Relaxed structures from a DFT study of the gas-phase silylation RhCl(CO)2 + Si2Cl6 → Rh(SiCl3)(CO)2 + SiCl4

They can include metastable forms and fragments. Learned potentials proposed many of the starting structures.

A free molecule (2 C, 3 Cl, 2 O, 1 Rh and 1 Si atoms, singlet), relaxed in ωB97X-D3(BJ):
9
pbc="F F F"
Rh 0.35 0.232 0.39
C 1.547 1.049 1.756
O 2.231 1.513 2.53
C 1.633 -0.586 -0.643
O 2.412 -1.103 -1.3
Cl -2.487 -2.132 -0.574
Si -1.485 -0.372 -0.749
Cl -2.241 0.553 -2.393
Cl -1.961 0.845 0.983

An intermediate (2 C, 7 Cl, 2 O, 1 Rh and 2 Si atoms, singlet), relaxed in ωB97X-D3(BJ):
14
pbc="F F F"
Rh 0.105 0.712 0.398
C 0.922 1.116 -1.272
O 1.401 1.397 -2.258
C 1.646 1.46 1.642
O 2.429 1.799 2.375
Cl -1.007 0.212 2.337
Cl -3.431 -0.644 0.067
Si -1.823 0.246 -0.766
Cl -2.267 2.257 -0.954
Cl -1.618 -0.545 -2.634
Si 0.697 -1.468 0.284
Cl 2.024 -1.797 1.799
Cl 1.699 -1.899 -1.445
Cl -0.776 -2.846 0.428

The reactants' complex (2 C, 7 Cl, 2 O, 1 Rh and 2 Si atoms, singlet), relaxed in ωB97X-D3(BJ):
14
pbc="F F F"
Rh 1.661 -0.004 0.757
C 2.092 0.013 2.578
O 2.345 0.025 3.688
C 2.979 -1.26 0.407
O 3.775 -2.03 0.157
Cl 1.078 0.02 -1.488
Cl -3.966 -0.868 -0.754
Si -1.956 -0.744 -1.064
Cl -1.096 -2.02 0.26
Cl -1.638 -1.275 -2.986
Si -1.367 1.463 -0.618
Cl -0.069 1.676 1.038
Cl -0.817 2.643 -2.157
Cl -3.021 2.362 0.182
